Relaxed structures: Cd3Hg2S4Se

In Cd3Hg2S4Se, one Cd atom in 9 (site 2 of 2) was replaced by Al, Zn or Sb. All runs used one cell of 30 atoms, in which the atoms and the lattice relaxed.

Cd3Hg2S4Se (F222), relaxed in r2SCAN:
{"group": "F222", "cell": {"a": 5.95, "b": 5.951, "c": 29.717}, "sites": [["Cd", "4a", 0, 0, 0], ["Cd", "8g", 0, 0, 0.403], ["Hg", "8g", 0, 0, 0.1953], ["S", "8h", 0.25, 0.25, 0.0485], ["S", "8h", 0.25, 0.25, 0.6455], ["Se", "4c", 0.25, 0.25, 0.25]]}

Cd3Hg2S4Se (F222), relaxed in PBEsol:
{"group": "F222", "cell": {"a": 5.896, "b": 5.898, "c": 29.46}, "sites": [["Cd", "4a", 0, 0, 0], ["Cd", "8g", 0, 0, 0.403], ["Hg", "8g", 0, 0, 0.1952], ["S", "8h", 0.25, 0.25, 0.0485], ["S", "8h", 0.25, 0.25, 0.6455], ["Se", "4c", 0.25, 0.25, 0.25]]}

Cd3Hg2S4Se (F222), relaxed in r2SCAN+SOC:
{"group": "F222", "cell": {"a": 5.942, "b": 5.943, "c": 29.652}, "sites": [["Cd", "4a", 0, 0, 0], ["Cd", "8g", 0, 0, 0.4026], ["Hg", "8g", 0, 0, 0.1955], ["S", "8h", 0.25, 0.25, 0.0487], ["S", "8h", 0.25, 0.25, 0.646], ["Se", "4c", 0.25, 0.25, 0.25]]}

Cd3Hg2S4Se (F222), relaxed in LC-ωPBE:
{"group": "F222", "cell": {"a": 5.865, "b": 5.867, "c": 29.282}, "sites": [["Cd", "4a", 0, 0, 0], ["Cd", "8g", 0, 0, 0.4023], ["Hg", "8g", 0, 0, 0.1959], ["S", "8h", 0.25, 0.25, 0.0489], ["S", "8h", 0.25, 0.25, 0.6465], ["Se", "4c", 0.25, 0.25, 0.25]]}

Cd3Hg2S4Se (F222), relaxed in HSE06:
{"group": "F222", "cell": {"a": 5.953, "b": 5.954, "c": 29.736}, "sites": [["Cd", "4a", 0, 0, 0], ["Cd", "8g", 0, 0, 0.4027], ["Hg", "8g", 0, 0, 0.1956], ["S", "8h", 0.25, 0.25, 0.0487], ["S", "8h", 0.25, 0.25, 0.646], ["Se", "4c", 0.25, 0.25, 0.25]]}

Al substituting for Cd (site 2 of 2) in Cd3Hg2S4Se (F222), 1 in 9, relaxed in r2SCAN:
30
Lattice="4.1905 4.2095 0 4.1829 -8.4115 0 -2.0953 -2.1048 -14.8488" pbc="T T T"
S 4.203 -6.293 -13.454
S -0.02 -2.118 -13.454
S 4.187 -2.101 -13.504
Cd 0.006 -4.229 -11.986
Cd 4.177 -4.182 -11.986
Cd 0 0 -11.984
S 2.083 -8.395 -10.564
S 2.091 -4.206 -10.552
S 2.1 -0.017 -10.564
Hg 2.095 2.105 -9.085
Hg 2.075 -6.305 -9.033
Hg 2.108 -2.107 -9.033
Se 4.19 -6.335 -7.394
Se -0.007 -2.077 -7.394
Se 4.187 -2.101 -7.336
Hg 4.13 -4.247 -5.799
Hg 0 0 -5.768
Hg 4.243 0.045 -5.799
S 2.091 -4.206 -4.205
S 6.277 -4.426 -4.122
S 2.096 0.224 -4.122
Cd 6.313 -2.167 -2.893
Cd 2.06 -2.035 -2.893
Al 2.095 2.105 -2.846
S 4.377 -6.313 -1.552
S 3.996 2.111 -1.552
S 4.187 -2.101 -1.477
Cd 4.214 -4.193 -0.036
Cd 0 0 -0.037
Cd 4.159 -0.009 -0.036

Al substituting for Cd (site 2 of 2) in Cd3Hg2S4Se (F222), 1 in 9, relaxed in PBEsol:
30
Lattice="4.1583 4.1735 0 4.1466 -8.3354 0 -2.0792 -2.0867 -14.7103" pbc="T T T"
S 4.152 -2.081 -13.369
S 4.167 -6.238 -13.323
S -0.021 -2.097 -13.323
Cd 0.003 -4.19 -11.872
Cd 4.144 -4.146 -11.872
Cd 0 0 -11.868
S 2.063 -8.322 -10.457
S 2.083 -0.013 -10.457
S 2.073 -4.168 -10.448
Hg 2.052 -6.247 -8.953
Hg 2.094 -2.088 -8.953
Hg 2.079 2.087 -8.997
Se 4.151 -6.275 -7.33
Se -0.005 -2.06 -7.33
Se 4.152 -2.081 -7.273
Hg 4.108 -4.207 -5.737
Hg 0 0 -5.714
Hg 4.197 0.046 -5.737
S 2.073 -4.168 -4.183
S 6.226 -4.364 -4.11
S 2.079 0.202 -4.11
Cd 6.258 -2.135 -2.864
Cd 2.046 -2.026 -2.864
Al 2.079 2.087 -2.828
S 4.324 -6.254 -1.532
S 4.152 -2.081 -1.461
S 3.981 2.092 -1.532
Cd 4.179 -4.155 -0.029
Cd 0 0 -0.034
Cd 4.126 -0.007 -0.029

Zn substituting for Cd (site 2 of 2) in Cd3Hg2S4Se (F222), 1 in 9, relaxed in r2SCAN:
30
Lattice="4.1818 4.1817 0 4.181 -8.3625 0 -2.0909 -2.0908 -14.7862" pbc="T T T"
S 4.199 -6.266 -13.383
S -0.018 -2.096 -13.383
S 4.181 -2.09 -13.416
Cd 0.003 -4.192 -11.941
Cd 4.178 -4.17 -11.941
Cd 0 0 -11.931
S 2.084 -8.351 -10.485
S 2.091 -4.181 -10.485
S 2.097 -0.012 -10.485
Hg 2.076 -6.262 -8.979
Hg 2.105 -2.101 -8.979
Hg 2.091 2.091 -9.009
Se 4.181 -6.298 -7.364
Se 0 -2.064 -7.364
Se 4.181 -2.09 -7.324
Hg 4.22 -4.217 -5.725
Hg 0 0 -5.681
Hg 4.143 0.036 -5.725
S 2.091 -4.181 -4.281
S 6.275 -4.322 -4.186
S 2.087 0.141 -4.186
Cd 2.052 -2.057 -2.876
Cd 6.311 -2.124 -2.876
Zn 2.091 2.091 -2.86
S 4.315 -6.275 -1.543
S 4.181 -2.09 -1.47
S 4.048 2.094 -1.543
Cd 4.206 -4.204 -0.056
Cd 0 0 -0.08
Cd 4.157 0.023 -0.056

Zn substituting for Cd (site 2 of 2) in Cd3Hg2S4Se (F222), 1 in 9, relaxed in PBEsol:
30
Lattice="4.1458 4.1457 0 4.1445 -8.2901 0 -2.0729 -2.0729 -14.6619" pbc="T T T"
S 4.162 -6.212 -13.27
S -0.017 -2.078 -13.27
S 4.145 -2.072 -13.301
Cd 0.003 -4.155 -11.841
Cd 4.141 -4.135 -11.841
Cd 0 0 -11.832
S 2.066 -8.281 -10.397
S 2.072 -4.145 -10.397
S 2.079 -0.01 -10.397
Hg 2.059 -6.21 -8.911
Hg 2.085 -2.08 -8.911
Hg 2.073 2.073 -8.934
Se 4.144 -6.243 -7.303
Se 4.145 -2.072 -7.266
Se 0.001 -2.047 -7.303
Hg 4.179 -4.178 -5.675
Hg 4.112 0.033 -5.675
Hg 0 0 -5.633
S 6.22 -4.279 -4.156
S 2.072 -4.145 -4.243
S 2.071 0.135 -4.156
Cd 6.255 -2.106 -2.849
Cd 2.036 -2.039 -2.849
Zn 2.073 2.073 -2.837
S 4.274 -6.221 -1.527
S 4.145 -2.072 -1.455
S 4.017 2.076 -1.527
Cd 4.168 -4.167 -0.053
Cd 0 0 -0.077
Cd 4.123 0.023 -0.053

Zn substituting for Cd (site 2 of 2) in Cd3Hg2S4Se (F222), 1 in 9, relaxed in LC-ωPBE:
30
Lattice="4.1256 4.1252 0 4.1243 -8.249 0 -2.0628 -2.0626 -14.5577" pbc="T T T"
S 4.141 -6.182 -13.165
S -0.017 -2.067 -13.165
S 4.125 -2.062 -13.194
Cd 0.003 -4.134 -11.736
Cd 4.122 -4.115 -11.736
Cd 0 0 -11.726
S 2.056 -8.241 -10.291
S 2.062 -4.124 -10.292
S 2.068 -0.008 -10.291
Hg 2.052 -6.18 -8.829
Hg 2.073 -2.069 -8.829
Hg 2.063 2.063 -8.844
Se 4.122 -6.207 -7.249
Se 4.125 -2.062 -7.218
Se 0.002 -2.042 -7.249
Hg 4.157 -4.151 -5.653
Hg 4.093 0.027 -5.653
Hg 0 0 -5.619
S 6.191 -4.252 -4.162
S 2.062 -4.124 -4.242
S 2.059 0.129 -4.162
Cd 6.224 -2.095 -2.847
Cd 2.026 -2.029 -2.847
Zn 2.063 2.063 -2.841
S 4.25 -6.19 -1.526
S 4.125 -2.062 -1.453
S 4 2.066 -1.526
Cd 4.148 -4.147 -0.052
Cd 0 0 -0.076
Cd 4.102 0.023 -0.052

Zn substituting for Cd (site 2 of 2) in Cd3Hg2S4Se (F222), 1 in 9, relaxed in HSE06:
30
Lattice="4.1861 4.1862 0 4.1856 -8.3718 0 -2.0931 -2.0931 -14.7933" pbc="T T T"
S 4.202 -6.274 -13.382
S -0.016 -2.098 -13.382
S 4.186 -2.093 -13.411
Cd 0.003 -4.195 -11.935
Cd 4.183 -4.177 -11.935
Cd 0 0 -11.927
S 2.087 -8.364 -10.474
S 2.093 -4.186 -10.474
S 2.098 -0.008 -10.474
Hg 2.082 -6.272 -8.98
Hg 2.103 -2.099 -8.98
Hg 2.093 2.093 -8.999
Se 4.184 -6.301 -7.369
Se 0.001 -2.071 -7.369
Se 4.186 -2.093 -7.337
Hg 4.215 -4.215 -5.741
Hg 0 0 -5.703
Hg 4.156 0.029 -5.741
S 2.093 -4.186 -4.296
S 6.281 -4.313 -4.216
S 2.091 0.128 -4.216
Cd 2.057 -2.06 -2.883
Cd 6.314 -2.126 -2.883
Zn 2.093 2.093 -2.874
S 4.309 -6.282 -1.54
S 4.186 -2.093 -1.471
S 4.062 2.096 -1.54
Cd 4.208 -4.206 -0.051
Cd 0 0 -0.073
Cd 4.163 0.021 -0.051

Sb substituting for Cd (site 2 of 2) in Cd3Hg2S4Se (F222), 1 in 9, relaxed in r2SCAN:
30
Lattice="4.3557 4.1991 0 4.3414 -8.3838 0 -2.1778 -2.0995 -14.7149" pbc="T T T"
Cd 2.099 -6.3 -14.663
Cd 2.242 -2.084 -14.663
Cd 2.178 2.1 -14.629
S 4.309 -6.33 -13.353
S 0.032 -2.054 -13.353
S 4.349 -2.092 -13.248
Cd 4.333 -4.241 -11.852
Cd 0.009 -4.143 -11.852
Cd 0 0 -11.818
S 2.151 -8.413 -10.506
S 2.171 -4.192 -10.489
S 2.191 0.029 -10.506
Hg 2.113 -6.313 -9
Hg 2.228 -2.071 -9
Hg 2.178 2.1 -8.936
Se 4.309 -6.355 -7.429
Se 0.032 -2.028 -7.429
Se 4.349 -2.092 -7.347
Hg 4.197 -4.273 -5.85
Hg 4.501 0.088 -5.85
Hg 0 0 -5.701
S 2.171 -4.192 -4.263
S 6.456 -4.379 -4.242
S 2.241 0.195 -4.242
Cd 6.364 -2.152 -2.912
Cd 2.333 -2.033 -2.912
Sb 2.178 2.1 -2.555
S 4.032 -6.311 -1.4
S 4.349 -2.092 -1.398
S 4.665 2.126 -1.4

Sb substituting for Cd (site 2 of 2) in Cd3Hg2S4Se (F222), 1 in 9, relaxed in PBEsol:
30
Lattice="4.2715 4.1678 0 4.2598 -8.3237 0 -2.1357 -2.0839 -14.735" pbc="T T T"
Cd 2.079 -6.228 -14.675
Cd 2.181 -2.095 -14.675
Cd 2.136 2.084 -14.633
S 4.233 -6.271 -13.338
S 0.027 -2.052 -13.338
S 4.266 -2.078 -13.268
Cd 4.259 -4.194 -11.86
Cd 0.001 -4.13 -11.86
Cd 0 0 -11.835
S 2.117 -8.344 -10.497
S 2.13 -4.162 -10.493
S 2.143 0.02 -10.497
Hg 2.079 -6.257 -9.014
Hg 2.181 -2.067 -9.014
Hg 2.136 2.084 -8.965
Se 4.232 -6.27 -7.435
Se 0.028 -2.054 -7.435
Se 4.266 -2.078 -7.368
Hg 4.17 -4.21 -5.828
Hg 0 0 -5.795
Hg 4.361 0.054 -5.828
S 6.366 -4.256 -4.302
S 2.13 -4.162 -4.28
S 2.165 0.1 -4.302
Cd 6.28 -2.106 -2.907
Cd 2.251 -2.049 -2.907
Sb 2.136 2.084 -2.648
S 4.006 -6.256 -1.361
S 4.266 -2.078 -1.409
S 4.525 2.1 -1.361

Sb substituting for Cd (site 2 of 2) in Cd3Hg2S4Se (F222), 1 in 9, relaxed in r2SCAN+SOC:
30
Lattice="4.3439 4.1914 0 4.3333 -8.3723 0 -2.1719 -2.0957 -14.6943" pbc="T T T"
Cd 2.097 -6.287 -14.642
Cd 2.237 -2.085 -14.642
Cd 2.172 2.096 -14.609
S 4.301 -6.321 -13.326
S 0.033 -2.052 -13.326
S 4.339 -2.09 -13.223
Cd 4.325 -4.235 -11.823
Cd 0.009 -4.137 -11.823
Cd 0 0 -11.79
S 2.148 -8.401 -10.471
S 2.167 -4.186 -10.456
S 2.185 0.029 -10.471
Hg 2.108 -6.303 -8.982
Hg 2.225 -2.069 -8.982
Hg 2.172 2.096 -8.913
Se 4.3 -6.342 -7.418
Se 0.034 -2.03 -7.418
Se 4.339 -2.09 -7.339
Hg 4.2 -4.263 -5.843
Hg 4.477 0.082 -5.843
Hg 0 0 -5.708
S 6.449 -4.366 -4.259
S 2.167 -4.186 -4.28
S 2.228 0.186 -4.259
Cd 6.352 -2.146 -2.923
Cd 2.326 -2.034 -2.923
Sb 2.172 2.096 -2.564
S 4.023 -6.301 -1.397
S 4.339 -2.09 -1.405
S 4.655 2.12 -1.397

Sb substituting for Cd (site 2 of 2) in Cd3Hg2S4Se (F222), 1 in 9, relaxed in HSE06:
30
Lattice="4.3297 4.2059 0 4.3405 -8.4233 0 -2.1648 -2.1029 -14.7921" pbc="T T T"
Cd 2.113 -6.317 -14.735
Cd 2.228 -2.106 -14.735
Cd 2.165 2.103 -14.713
S 4.311 -6.351 -13.404
S 0.029 -2.072 -13.404
S 4.335 -2.109 -13.316
Cd 4.328 -4.253 -11.903
Cd 0.013 -4.17 -11.903
Cd 0 0 -11.886
S 2.165 -8.447 -10.537
S 2.17 -4.212 -10.524
S 2.175 0.024 -10.537
Hg 2.128 -6.338 -9.048
Hg 2.213 -2.085 -9.048
Hg 2.165 2.103 -8.994
Se 4.31 -6.348 -7.446
Se 0.03 -2.075 -7.446
Se 4.335 -2.109 -7.399
Hg 4.195 -4.255 -5.872
Hg 4.475 0.038 -5.872
Hg 0 0 -5.833
S 6.477 -4.38 -4.281
S 2.17 -4.212 -4.285
S 2.193 0.162 -4.281
Cd 6.364 -2.158 -2.91
Cd 2.306 -2.059 -2.91
Sb 2.165 2.103 -2.647
S 4.062 -6.333 -1.396
S 4.335 -2.109 -1.407
S 4.608 2.116 -1.396
